Relaxed structures: Fm-3m NiSi2(111) on C2/m NbAs2(001)

5 cells of NiSi2(111) on 4 of NbAs2(001), with [1-21] along [010]; the film is strained by +3.4% and −1.5% in the plane and −0.5% along its normal. The learned potential PET-MAD placed the film on the substrate, for up to three pairs of terminations. DFT then relaxed up to 6 Å on each side of the interface, with the rest of the substrate held and the rest of the film rigid, and the same atoms of each slab alone.

The interface (32 As, 16 Nb, 20 Ni and 40 Si atoms), relaxed in r2SCAN+rVV10:
108
Lattice="6.809 0 0 3.4045 9.3619 0 0 0 38.4" pbc="T T F"
As 1.703 0.723 6.976
As 5.108 0.723 6.976
As 3.406 5.404 6.976
As 6.81 5.404 6.976
As 3.406 2.425 7.434
As 6.81 2.425 7.434
As 5.108 7.106 7.434
As 8.512 7.106 7.434
Nb 1.701 1.637 9.457
Nb 5.105 1.637 9.457
Nb 3.403 6.318 9.457
Nb 6.808 6.318 9.457
As 1.704 4.31 9.97
As 5.109 4.31 9.97
As 3.407 8.991 9.97
As 6.811 8.991 9.97
As 3.402 2.135 11.529
As 6.806 2.135 11.529
As 5.104 6.815 11.529
As 8.508 6.815 11.529
Nb 1.702 0.115 12.087
Nb 5.107 0.115 12.087
Nb 3.405 4.796 12.087
Nb 6.809 4.796 12.087
As 1.702 3.963 13.959
As 5.107 3.963 13.959
As 3.405 8.644 13.959
As 6.809 8.644 13.959
As 1.701 1.534 14.343
As 5.103 1.538 14.342
As 3.406 6.225 14.34
As 6.814 6.219 14.33
Nb 3.416 0.699 16.22
Nb 6.805 0.706 16.233
Nb 5.111 5.391 16.228
Nb 8.508 5.394 16.213
As 3.424 3.389 16.815
As 6.829 3.38 16.808
As 5.091 8.052 16.823
As 8.493 8.079 16.873
As 1.702 1.285 18.236
As 5.098 1.301 18.294
As 3.385 5.958 18.316
As 6.855 5.98 18.272
Nb 5.145 4.008 18.796
Nb 1.731 3.917 18.854
Nb 6.723 8.632 18.919
Nb 3.411 8.659 18.872
Si 4.683 7.019 20.607
Si 1.114 1.086 20.671
Si 4.374 2.88 20.821
Si 7.878 5.104 20.889
Si 8.194 8.637 20.883
Ni 6.803 3.074 21.394
Ni 3.431 4.918 21.48
Ni 3.345 1.053 21.568
Ni 6.796 6.919 21.623
Ni 3.43 8.687 21.719
Si 2.213 3.024 22.18
Si 5.626 4.971 22.152
Si 5.624 1.21 22.287
Si 9.073 6.787 22.317
Si 5.586 8.671 22.417
Si 6.747 3.073 23.734
Si 3.348 1.153 23.844
Si 3.36 4.922 23.78
Si 6.766 6.838 23.874
Si 3.384 8.683 23.938
Ni 5.593 1.217 24.622
Ni 2.177 3.055 24.562
Ni 5.597 4.931 24.562
Ni 9.012 6.785 24.645
Ni 5.603 8.678 24.72
Si 1.015 1.209 25.382
Si 4.411 3.075 25.358
Si 7.821 4.913 25.361
Si 4.434 6.782 25.385
Si 7.843 8.682 25.384
Si 5.533 1.181 26.95
Si 2.129 3.053 26.95
Si 5.533 4.925 26.95
Si 8.938 6.798 26.95
Si 5.533 8.67 26.95
Ni 0.958 1.182 27.688
Ni 4.363 3.054 27.688
Ni 7.767 4.927 27.688
Ni 4.363 6.799 27.688
Ni 7.767 8.672 27.688
Si 3.2 1.181 28.471
Si 6.605 3.054 28.471
Si 3.2 4.926 28.471
Si 6.605 6.798 28.471
Si 3.2 8.671 28.471
Si 0.982 1.185 30.048
Si 4.386 3.058 30.048
Si 7.791 4.93 30.048
Si 4.386 6.802 30.048
Si 7.791 8.675 30.048
Ni 3.217 1.186 30.754
Ni 6.622 3.059 30.754
Ni 3.217 4.931 30.754
Ni 6.622 6.803 30.754
Ni 3.217 8.676 30.754
Si 5.454 1.187 31.505
Si 2.049 3.059 31.505
Si 5.454 4.932 31.505
Si 8.858 6.804 31.505
Si 5.454 8.677 31.505

The strained slab of Fm-3m NiSi2(111) alone (20 Ni and 40 Si atoms), relaxed in r2SCAN+rVV10:
60
Lattice="6.809 0 0 3.4045 9.3619 0 0 0 24" pbc="T T F"
Si 1.166 1.229 6.696
Si 4.571 3.101 6.696
Si 7.975 4.974 6.696
Si 4.571 6.846 6.697
Si 7.975 8.718 6.697
Ni 3.411 1.228 7.405
Ni 6.815 3.1 7.405
Ni 3.411 4.972 7.405
Ni 6.815 6.845 7.405
Ni 3.411 8.717 7.405
Si 5.649 1.226 8.096
Si 2.244 3.099 8.096
Si 5.649 4.971 8.096
Si 9.053 6.843 8.096
Si 5.649 8.716 8.096
Si 3.407 1.228 9.68
Si 6.812 3.1 9.68
Si 3.408 4.973 9.68
Si 6.812 6.845 9.68
Si 3.407 8.717 9.68
Ni 5.652 1.227 10.452
Ni 2.247 3.099 10.452
Ni 5.652 4.972 10.452
Ni 9.056 6.844 10.452
Ni 5.652 8.716 10.452
Si 1.077 1.226 11.219
Si 4.482 3.098 11.219
Si 7.886 4.971 11.219
Si 4.482 6.843 11.219
Si 7.886 8.716 11.219
Si 5.624 1.22 12.783
Si 2.22 3.092 12.783
Si 5.624 4.965 12.783
Si 9.029 6.837 12.783
Si 5.624 8.709 12.783
Ni 1.05 1.221 13.521
Ni 4.454 3.094 13.521
Ni 7.859 4.966 13.521
Ni 4.454 6.838 13.521
Ni 7.859 8.711 13.521
Si 3.291 1.221 14.304
Si 6.696 3.093 14.304
Si 3.291 4.965 14.304
Si 6.696 6.838 14.304
Si 3.291 8.71 14.304
Si 1.073 1.224 15.882
Si 4.477 3.097 15.882
Si 7.882 4.969 15.882
Si 4.477 6.842 15.882
Si 7.882 8.714 15.882
Ni 3.309 1.226 16.588
Ni 6.713 3.098 16.588
Ni 3.309 4.97 16.588
Ni 6.713 6.843 16.588
Ni 3.309 8.715 16.588
Si 5.545 1.226 17.338
Si 2.141 3.099 17.338
Si 5.545 4.971 17.338
Si 8.95 6.843 17.338
Si 5.545 8.716 17.338

The interface (32 As, 16 Nb, 20 Ni and 40 Si atoms), relaxed in r2SCAN+rVV10:
108
Lattice="6.809 0 0 3.4045 9.3619 0 0 0 38.4" pbc="T T F"
As 3.405 3.138 6.802
As 6.81 3.138 6.802
As 5.107 7.819 6.802
As 8.512 7.819 6.802
Nb 1.703 1.639 8.193
Nb 5.108 1.639 8.193
Nb 3.405 6.32 8.193
Nb 6.81 6.32 8.193
As 1.706 4.295 8.747
As 5.11 4.295 8.747
As 3.408 8.976 8.747
As 6.812 8.976 8.747
As 3.405 2.13 10.291
As 6.809 2.13 10.291
As 5.107 6.811 10.291
As 8.511 6.811 10.291
Nb 1.703 0.12 10.884
Nb 5.108 0.12 10.884
Nb 3.405 4.801 10.884
Nb 6.81 4.801 10.884
As 1.702 3.963 12.748
As 5.107 3.963 12.748
As 3.405 8.644 12.748
As 6.809 8.644 12.748
As 1.702 1.551 13.136
As 5.107 1.551 13.136
As 3.405 6.232 13.136
As 6.809 6.232 13.136
Nb 3.41 0.711 14.988
Nb 6.82 0.734 15
Nb 5.114 5.375 15
Nb 8.523 5.396 15.049
As 5.119 8.06 15.636
As 8.502 8.072 15.615
As 3.419 3.408 15.696
As 6.821 3.396 15.687
As 1.752 1.329 16.994
As 5.076 1.319 17.028
As 3.459 5.966 17.053
As 6.79 5.979 17.053
Nb 3.375 8.718 17.619
Nb 6.778 8.631 17.71
Nb 1.72 3.966 17.788
Nb 5.163 3.99 17.796
As 8.53 7.124 18.915
As 6.801 1.985 19.187
As 3.474 2.713 19.282
As 4.956 7.633 19.341
Si 5.387 5.382 20.567
Si 1.757 3.692 20.742
Si 5.198 1.677 20.936
Si 5.386 9.271 20.994
Si 8.642 7.363 21.176
Ni 0.751 1.76 21.628
Ni 4.087 3.613 21.592
Ni 7.461 5.451 21.738
Ni 4.157 7.318 21.688
Ni 7.539 9.262 21.841
Si 2.949 5.447 22.316
Si 2.927 1.793 22.434
Si 6.297 3.586 22.376
Si 6.35 7.329 22.416
Si 9.817 9.244 22.381
Si 0.691 1.738 23.938
Si 4.088 3.606 23.913
Si 7.483 5.444 23.985
Si 4.125 7.322 23.959
Si 7.502 9.222 24.061
Ni 6.301 3.571 24.731
Ni 2.933 5.462 24.702
Ni 9.782 9.207 24.726
Ni 2.913 1.755 24.755
Ni 6.344 7.33 24.761
Si 5.159 1.712 25.494
Si 1.737 3.607 25.489
Si 5.158 5.458 25.489
Si 8.587 7.333 25.482
Si 5.177 9.216 25.497
Si 2.888 1.713 27.06
Si 6.293 3.585 27.06
Si 2.888 5.458 27.06
Si 6.293 7.33 27.06
Si 9.697 9.203 27.06
Ni 5.123 1.715 27.798
Ni 1.718 3.587 27.798
Ni 5.123 5.459 27.798
Ni 8.527 7.332 27.798
Ni 5.123 9.204 27.798
Si 7.365 1.714 28.581
Si 3.96 3.586 28.581
Si 7.364 5.459 28.581
Si 3.96 7.331 28.581
Si 7.364 9.203 28.581
Si 5.146 1.718 30.158
Si 1.741 3.59 30.158
Si 5.146 5.462 30.158
Si 8.55 7.335 30.158
Si 5.146 9.207 30.158
Ni 7.382 1.719 30.865
Ni 3.977 3.591 30.865
Ni 7.382 5.463 30.865
Ni 3.977 7.336 30.865
Ni 7.382 9.208 30.865
Si 2.809 1.719 31.615
Si 6.214 3.592 31.615
Si 2.809 5.464 31.615
Si 6.214 7.337 31.615
Si 9.618 9.209 31.615
